Relaxed structures: Mg(OH)2 on SnSe

In the stack, the two sheets are strained by up to about 3% to share a cell.

The stack (H18Mg9O18Se8Sn8), relaxed in r2SCAN+rVV10:
61
Lattice="9.1665 0 0 -4.5832 8.2266 0 0 0 23.4119" pbc="T T F"
Sn 2.498 2.058 7.019
Sn 7.075 2.055 7.025
Sn -2.093 6.176 7.021
Sn 2.502 6.174 7.011
Se 4.38 0 7.243
Se -0.205 4.117 7.222
Se 8.965 0.005 7.254
Se 4.381 4.116 7.251
Se 2.088 2.065 9.698
Se 6.671 2.059 9.707
Se -2.494 6.173 9.705
Se 2.09 6.169 9.688
Sn 0.198 0.011 9.939
Sn 0.191 4.121 9.891
Sn 4.779 4.117 9.934
Sn 0.196 8.212 9.923
H 1.887 1.128 12.401
H 4.877 1.125 12.418
H 7.909 1.105 12.402
H 0.278 3.807 12.447
H 3.332 3.815 12.422
H 6.485 3.802 12.416
H -1.257 6.545 12.41
H 1.877 6.537 12.411
H 4.89 6.533 12.416
O 1.836 1.094 13.36
O 4.891 1.108 13.378
O 7.945 1.101 13.363
O 0.312 3.832 13.407
O 3.356 3.835 13.383
O 6.424 3.837 13.374
O -1.205 6.576 13.37
O 1.841 6.584 13.371
O 4.897 6.572 13.376
Mg 0.306 0.172 14.397
Mg 3.364 0.172 14.4
Mg 6.419 0.174 14.4
Mg -1.221 2.898 14.419
Mg 1.839 2.893 14.414
Mg 4.892 2.911 14.417
Mg -2.724 5.657 14.418
Mg 0.329 5.655 14.42
Mg 3.363 5.656 14.421
O 4.902 4.728 15.45
O -2.746 7.474 15.441
O 0.31 7.472 15.442
O 3.363 7.474 15.443
O 0.308 1.971 15.451
O 3.365 1.979 15.453
O 6.418 1.981 15.452
O -1.208 4.722 15.458
O 1.846 4.719 15.463
H 0.308 1.992 16.411
H 3.362 1.996 16.413
H 6.42 1.998 16.411
H -1.22 4.745 16.418
H 1.838 4.746 16.422
H 4.894 4.746 16.409
H -2.749 7.498 16.4
H 0.307 7.499 16.401
H 3.365 7.499 16.402
